Relaxed structures from a DFT study of the reaction Ni(CH2CHCH2)* → Ni(CH2CHCH)* + H* on Al/Ni-terminated NiAl(110) precovered with 6.4 Al(CH3) per nm²

They can include metastable forms and reference structures, such as a clean host or a free molecule. Learned potentials proposed many of the starting structures, and made any amorphous part.

A slab (Al38C6H18Ni32), relaxed in rev-vdW-DF2 with the first 32 atoms held:
94
Lattice="9.9787 0 0 -3.3262 9.408 0 0 0 25" pbc="T T F"
Ni 0 0 6
Al 2.495 0 6
Ni 4.989 0 6
Al 7.484 0 6
Al -0.832 2.352 6
Ni 1.663 2.352 6
Al 4.158 2.352 6
Ni 6.652 2.352 6
Ni -1.663 4.704 6
Al 0.832 4.704 6
Ni 3.326 4.704 6
Al 5.821 4.704 6
Al -2.495 7.056 6
Ni 0 7.056 6
Al 2.495 7.056 6
Ni 4.989 7.056 6
Al 0.832 1.176 8.037
Ni 3.326 1.176 8.037
Al 5.821 1.176 8.037
Ni 8.316 1.176 8.037
Ni 0 3.528 8.037
Al 2.495 3.528 8.037
Ni 4.989 3.528 8.037
Al 7.484 3.528 8.037
Al -0.832 5.88 8.037
Ni 1.663 5.88 8.037
Al 4.158 5.88 8.037
Ni 6.653 5.88 8.037
Ni -1.663 8.232 8.037
Al 0.832 8.232 8.037
Ni 3.326 8.232 8.037
Al 5.821 8.232 8.037
Al 4.158 2.352 10.029
Al 5.821 4.703 10.028
Al 7.473 0 10.098
Ni 9.967 0.019 10.06
Ni 1.642 2.336 10.052
Ni 6.661 2.33 10.065
Al 9.136 2.362 10.097
Ni -1.642 4.719 10.052
Al 0.843 4.694 10.097
Ni 3.318 4.726 10.064
Ni 0.012 7.036 10.06
Al -2.476 7.08 10.055
Al 2.506 7.056 10.097
Ni 4.989 7.06 10.059
Al -0.85 9.383 10.056
Ni 1.664 9.403 10.059
Ni 4.99 3.528 11.948
Ni 3.315 1.166 11.988
Ni 6.664 5.889 11.986
Al 0.821 8.227 12.043
Al 5.832 8.236 12.044
Al 0.794 1.187 12.112
Al 2.563 3.457 12.076
Al 7.418 3.599 12.078
Al -0.793 5.868 12.112
Al 5.749 1.197 12.179
Ni 8.232 1.23 12.205
Ni 0.002 3.528 12.206
Ni 1.748 5.826 12.204
Al 4.231 5.858 12.179
Ni -1.663 8.23 12.23
Ni 3.326 8.232 12.204
Al 2.614 0.137 13.979
Al 7.362 6.914 13.978
Al 8.944 2.502 14.065
Al 1.042 4.552 14.064
Al 2.296 7.189 14.061
Al 4.355 9.276 14.061
C 2.556 0.446 15.923
C 1.533 4.183 15.948
C 7.41 6.593 15.921
C 8.476 2.871 15.954
C 1.894 7.431 15.989
C 4.751 9.035 15.991
H 7.425 2.591 16.127
H 2.585 4.471 16.108
H 1.551 0.797 16.212
H 3.28 1.218 16.227
H 1.443 3.109 16.163
H 8.577 3.943 16.173
H 6.693 5.81 16.211
H -1.562 6.252 16.216
H 0.886 7.055 16.222
H 5.76 9.406 16.226
H 4.706 7.973 16.271
H 1.933 8.493 16.267
H 7.186 7.5 16.501
H -0.564 8.94 16.498
H 7.367 0.174 16.63
H 2.604 6.888 16.631
H 9.095 2.323 16.679
H 0.92 4.725 16.682
